Relaxed structures from a DFT study of Al in place of Hf at the 180° domain wall on (110) in polar orthorhombic (Pca21) Hf0.5Zr0.5O2

They can include metastable forms and reference structures, such as a clean host or a free molecule. Learned potentials proposed many of the starting structures, and made any amorphous part.

The defect with the wall at one place (AlHf35O144Zr36, charge -1), relaxed in r2SCAN+rVV10:
216
Lattice="10.1258 0 0 5.0629 7.2776 0 0.0004 -2.2373 32.5797" pbc="T T T"
O 2.265 2.007 0.037
O 7.328 2.007 0.038
Zr 7.717 3.933 0.721
Zr 12.78 3.933 0.722
Zr 2.468 0.146 0.833
Zr 7.531 0.145 0.833
O 4.63 2.891 1.022
O 9.693 2.891 1.022
O 6.358 5.624 1.012
O 11.421 5.623 1.012
O 8.9 5.658 1.108
O 13.962 5.658 1.108
O 3.804 0.573 2.449
O 8.867 0.573 2.449
O 7.038 3.268 2.519
O 12.101 3.268 2.519
O 1.262 0.599 2.634
O 6.325 0.599 2.633
Hf 5.084 6.086 2.747
Hf 10.147 6.086 2.747
Hf 5.112 2.307 2.899
Hf 10.175 2.307 2.899
O 4.476 4.245 3.392
O 9.539 4.245 3.392
O 6.969 5.741 3.754
O 12.031 5.741 3.754
Zr 2.57 0.445 4.336
Zr 7.633 0.446 4.335
Zr 7.646 3.961 4.459
Zr 12.708 3.961 4.46
O 3.849 2.114 4.619
O 8.912 2.115 4.62
O 6.366 2.243 4.712
O 11.428 2.244 4.713
O 9.481 6.641 4.654
O 14.544 6.641 4.654
O 1.876 -0.156 6.139
O 6.938 -0.154 6.139
O 3.854 4.297 6.122
O 8.917 4.297 6.122
O 6.369 4.414 6.238
O 11.432 4.414 6.24
Hf 5.102 2.578 6.386
Hf 10.166 2.579 6.389
Hf 5.102 6.091 6.513
Hf 10.164 6.091 6.514
O 4.42 0.759 6.988
O 9.483 0.76 6.988
O 6.941 2.257 7.423
O 12.005 2.256 7.422
Zr 7.635 4.226 7.978
Zr 12.697 4.225 7.98
Zr 2.571 0.468 8.106
Zr 7.634 0.469 8.103
O 8.907 5.905 8.224
O 13.968 5.908 8.221
O 4.413 3.135 8.301
O 9.478 3.136 8.307
O 6.355 6.036 8.34
O 11.42 6.035 8.339
O 3.85 0.788 9.755
O 8.914 0.795 9.756
O 6.934 3.647 9.778
O 11.988 3.637 9.777
O 1.306 0.922 9.883
O 6.368 0.924 9.879
Hf 5.101 6.362 10.03
Hf 10.169 6.362 10.03
Hf 5.101 2.597 10.149
Hf 10.163 2.592 10.158
O 4.407 4.55 10.603
O 9.479 4.549 10.623
O 6.938 6.047 11.058
O 12.007 6.049 11.057
Zr 2.572 0.723 11.637
Zr 7.633 0.732 11.629
Zr 12.694 4.246 11.739
Zr 7.641 4.259 11.744
O 3.845 2.4 11.838
O 4.411 -0.358 11.945
O 8.907 2.419 11.863
O 9.472 -0.351 11.951
O 11.419 2.528 11.982
O 6.363 2.555 11.962
O 6.901 0.181 13.427
O 3.862 4.537 13.351
O 8.918 4.586 13.412
O 1.884 0.117 13.457
O 6.37 4.735 13.495
O 11.43 4.727 13.489
Hf 5.133 2.852 13.659
Hf 10.176 2.876 13.679
Hf 5.091 -0.883 13.814
Hf 10.153 -0.899 13.808
O 4.412 1.072 14.266
O 9.502 1.079 14.272
O 7.006 2.582 14.652
O 12.027 2.556 14.657
Zr 7.608 4.542 15.226
Zr 12.715 4.534 15.216
O 13.868 6.217 15.328
Zr 2.553 0.747 15.396
Zr 7.658 0.732 15.392
O 3.802 -1.06 15.496
O 4.515 3.525 15.541
O 6.301 -0.983 15.625
O 9.491 3.428 15.628
O 1.186 -0.968 15.745
O 11.454 1.165 17.034
O 6.379 1.318 16.966
O 12.16 3.818 17.03
O 3.886 1.246 17.054
O 7.054 3.996 17.092
O 8.975 0.892 17.182
Hf 5.092 -0.601 17.339
Al 10.264 -0.525 17.305
Hf 10.254 2.818 17.405
Hf 5.143 3.029 17.393
O 4.559 5.067 17.848
O 9.878 4.77 18.035
O 7.191 -0.907 18.121
O 3.019 -0.85 18.178
Zr 2.623 1.069 18.797
Zr 7.512 1.056 18.793
Zr 7.818 4.572 18.937
Zr 12.744 4.618 18.884
O 10.752 -0.069 19.059
O 8.937 2.717 19.087
O 3.903 2.834 19.096
O 5.358 0.269 19.203
O 6.414 2.834 19.217
O 11.492 2.784 19.251
O 8.239 0.365 20.569
O 6.434 4.979 20.558
O 11.46 5.028 20.575
O 3.12 0.4 20.677
O 14.026 5.031 20.704
Hf 5.143 3.239 20.831
Hf 10.214 3.23 20.841
O 8.967 5.018 20.758
Hf 10.207 -0.55 20.916
Hf 5.082 -0.522 21.02
O 5.756 1.409 21.545
O 10.767 1.382 21.507
O 8.316 2.881 21.847
O 3.259 2.897 21.858
Zr 7.644 4.875 22.425
Zr 12.732 4.886 22.397
Zr 7.656 1.098 22.529
Zr 2.563 1.121 22.551
O 1.31 -0.74 22.72
O 6.378 -0.736 22.743
O 3.858 -0.606 22.837
O 8.924 -0.618 22.802
O 5.8 3.804 22.763
O 10.887 3.771 22.758
O 11.444 1.438 24.244
O 6.399 1.451 24.235
O 8.35 4.261 24.241
O 13.412 4.273 24.238
O 3.87 1.563 24.343
O 8.936 1.558 24.33
Hf 5.139 -0.264 24.474
Hf 10.188 -0.277 24.453
Hf 5.13 3.24 24.599
Hf 10.196 3.238 24.598
O 5.804 5.189 25.105
O 10.857 5.186 25.107
O 3.29 -0.587 25.531
O 8.347 -0.585 25.521
Zr 2.602 1.369 26.065
Zr 7.672 1.376 26.056
Zr 7.667 4.892 26.174
Zr 12.729 4.891 26.168
O 6.387 3.052 26.333
O 11.45 3.051 26.33
O 5.823 0.296 26.417
O 10.88 0.289 26.413
O 3.871 3.167 26.44
O 8.936 3.164 26.44
O 3.307 0.771 27.905
O 8.369 0.771 27.903
O 6.401 5.221 27.856
O 11.463 5.222 27.855
O 8.947 5.353 27.939
O 14.01 5.353 27.936
Hf 5.132 3.512 28.104
Hf 10.195 3.513 28.105
Hf 5.15 -0.26 28.242
Hf 10.211 -0.259 28.238
O 5.796 1.71 28.766
O 10.861 1.711 28.762
O 8.313 3.207 29.119
O 13.375 3.206 29.119
Zr 7.676 5.156 29.669
Zr 12.74 5.155 29.667
Zr 2.643 1.384 29.819
Zr 7.706 1.384 29.816
O 1.384 -0.41 29.928
O 6.447 -0.411 29.929
O 5.723 4.155 30.035
O 10.787 4.154 30.034
O 3.935 -0.39 30.127
O 8.997 -0.391 30.126
O 3.906 1.808 31.455
O 8.969 1.808 31.454
O 8.158 4.516 31.529
O 13.222 4.516 31.529
O 6.418 1.854 31.556
O 11.481 1.854 31.556
Hf 5.269 0.052 31.727
Hf 10.331 0.052 31.726
Hf 5.069 3.532 31.853
Hf 10.132 3.532 31.853
O 0.374 -1.822 32.478
O 5.437 -1.822 32.478

The defect with the wall at one place (AlHf35O144Zr36, charge -1), relaxed in r2SCAN+rVV10:
216
Lattice="10.1258 0 0 5.0629 7.2776 0 0.0004 -2.2373 32.5797" pbc="T T T"
O 2.264 2.01 0.037
O 7.328 2.009 0.038
Zr 7.716 3.933 0.725
Zr 12.779 3.933 0.725
Zr 2.462 0.146 0.833
Zr 7.525 0.146 0.833
O 4.627 2.889 1.021
O 9.69 2.89 1.02
O 6.354 5.623 1.013
O 11.416 5.623 1.013
O 8.896 5.66 1.105
O 13.959 5.66 1.106
O 8.854 0.573 2.45
O 3.791 0.573 2.45
O 7.025 3.266 2.518
O 12.088 3.266 2.519
O 1.25 0.598 2.636
O 6.312 0.598 2.635
Hf 5.071 6.085 2.749
Hf 10.134 6.085 2.749
Hf 5.096 2.305 2.9
Hf 10.159 2.305 2.9
O 4.458 4.243 3.392
O 9.521 4.244 3.391
O 6.95 5.739 3.755
O 12.013 5.739 3.756
Zr 2.55 0.443 4.341
Zr 7.613 0.443 4.34
Zr 7.623 3.958 4.46
Zr 12.685 3.958 4.46
O 3.826 2.113 4.619
O 8.889 2.114 4.619
O 6.343 2.242 4.715
O 11.405 2.243 4.715
O 9.459 6.638 4.653
O 14.522 6.638 4.653
O 1.843 -0.159 6.139
O 6.905 -0.157 6.138
O 3.823 4.295 6.124
O 8.887 4.294 6.124
O 6.338 4.412 6.241
O 11.401 4.412 6.242
Hf 5.07 2.574 6.387
Hf 10.134 2.575 6.389
Hf 5.068 6.087 6.516
Hf 10.13 6.087 6.516
O 4.383 0.755 6.988
O 9.445 0.756 6.987
O 6.903 2.253 7.426
O 11.966 2.252 7.426
Zr 7.596 4.221 7.983
Zr 12.658 4.22 7.983
Zr 2.53 0.465 8.109
Zr 7.593 0.465 8.104
O 8.866 5.902 8.223
O 13.928 5.904 8.222
O 4.37 3.127 8.301
O 9.436 3.13 8.307
O 6.314 6.035 8.345
O 11.379 6.033 8.341
O 3.8 0.782 9.757
O 8.868 0.791 9.756
O 6.879 3.644 9.777
O 11.936 3.632 9.778
O 1.256 0.918 9.893
O 6.319 0.921 9.883
Hf 5.047 6.358 10.032
Hf 10.118 6.356 10.03
Hf 5.048 2.59 10.152
Hf 10.111 2.59 10.16
O 4.351 4.542 10.603
O 9.419 4.546 10.619
O 6.871 6.043 11.07
O 11.949 6.042 11.054
Zr 2.515 0.718 11.646
Zr 7.576 0.727 11.634
Zr 12.64 4.245 11.737
Zr 7.574 4.256 11.746
O 3.789 2.391 11.838
O 4.346 -0.369 11.943
O 8.845 2.42 11.856
O 9.398 -0.377 11.953
O 11.367 2.529 11.994
O 6.301 2.559 11.972
O 6.796 0.193 13.404
O 3.796 4.505 13.365
O 8.838 4.596 13.405
O 1.808 0.111 13.463
O 6.301 4.717 13.525
O 11.37 4.726 13.492
Hf 5.059 2.831 13.668
Hf 10.102 2.884 13.672
Hf 5.013 -0.883 13.813
Hf 10.082 -0.912 13.817
O 9.417 1.081 14.232
O 4.301 1.057 14.265
O 11.917 2.541 14.717
O 6.905 2.565 14.698
Zr 12.637 4.526 15.223
Zr 7.55 4.529 15.253
O 13.776 6.207 15.302
Zr 2.432 0.735 15.414
Zr 7.607 0.738 15.391
O 3.724 -1.058 15.528
O 6.245 -0.972 15.62
O 4.396 3.465 15.569
O 9.467 3.51 15.584
O 1.112 -0.979 15.75
O 3.778 1.139 17.021
O 8.834 1.217 16.986
O 6.29 1.23 17.104
O 6.969 3.899 17.096
O 12.03 3.89 17.074
O 11.341 1.142 17.184
Hf 5.036 -0.583 17.286
Hf 10.142 2.872 17.402
Hf 5.095 2.967 17.394
Al 0.362 -0.691 17.523
O 4.532 4.978 17.862
O 9.529 4.86 17.952
O 2.022 -0.922 18.316
O 6.953 -0.897 18.262
Zr 7.668 1.031 18.75
Zr 2.57 1.092 18.84
Zr 12.723 4.613 18.931
Zr 7.645 4.523 19
O 9.681 0.005 19.103
O 8.897 2.737 19.127
O 3.833 2.805 19.08
O 4.524 0.078 19.218
O 6.344 2.764 19.297
O 11.411 2.801 19.291
O 6.376 4.981 20.626
O 11.455 4.986 20.611
O 2.114 0.42 20.702
O 7.228 0.389 20.669
O 8.938 5.029 20.726
O 13.996 5.03 20.705
Hf 5.02 3.224 20.876
Hf 10.088 3.232 20.874
Hf 5.229 -0.567 20.994
Hf 10.266 -0.559 20.962
O 9.891 1.349 21.618
O 4.878 1.353 21.652
O 13.096 2.938 21.783
O 8.01 2.954 21.789
Zr 7.624 4.88 22.45
Zr 12.702 4.874 22.433
Zr 7.809 1.081 22.535
Zr 2.755 1.078 22.566
O 8.99 -0.718 22.745
O 1.38 -0.679 22.846
O 3.93 -0.713 22.751
O 6.449 -0.687 22.849
O 5.647 3.833 22.767
O 10.728 3.821 22.762
O 6.481 1.508 24.195
O 11.544 1.507 24.194
O 8.304 4.21 24.26
O 13.362 4.207 24.259
O 3.958 1.537 24.374
O 9.021 1.538 24.361
Hf 5.199 -0.251 24.47
Hf 10.253 -0.253 24.461
Hf 5.164 3.245 24.627
Hf 10.229 3.245 24.624
O 5.792 5.187 25.141
O 10.852 5.186 25.142
O 3.301 -0.59 25.493
O 8.362 -0.59 25.491
Zr 7.708 1.385 26.05
Zr 2.642 1.383 26.058
Zr 7.691 4.898 26.176
Zr 12.753 4.897 26.173
O 5.854 0.309 26.401
O 10.913 0.309 26.398
O 6.421 3.05 26.364
O 11.482 3.049 26.362
O 3.901 3.167 26.45
O 8.965 3.166 26.447
O 3.325 0.769 27.898
O 8.387 0.771 27.896
O 6.421 5.236 27.86
O 11.484 5.234 27.86
O 8.969 5.358 27.936
O 14.032 5.358 27.935
Hf 5.157 3.52 28.109
Hf 10.219 3.52 28.109
Hf 5.172 -0.253 28.237
Hf 10.233 -0.252 28.235
O 5.807 1.71 28.77
O 10.871 1.711 28.768
O 8.326 3.211 29.119
O 13.389 3.21 29.119
Zr 7.694 5.163 29.668
Zr 12.758 5.162 29.667
Zr 2.656 1.389 29.817
Zr 7.719 1.389 29.815
O 1.399 -0.406 29.928
O 6.463 -0.407 29.929
O 5.738 4.159 30.038
O 10.8 4.159 30.038
O 3.952 -0.386 30.12
O 9.015 -0.386 30.119
O 3.912 1.809 31.456
O 8.975 1.81 31.455
O 8.166 4.523 31.531
O 13.229 4.523 31.53
O 6.425 1.857 31.555
O 11.488 1.857 31.555
Hf 5.277 0.055 31.727
Hf 10.34 0.055 31.726
Hf 5.072 3.534 31.853
Hf 10.134 3.534 31.852
O 0.379 -1.821 32.478
O 5.443 -1.821 32.478
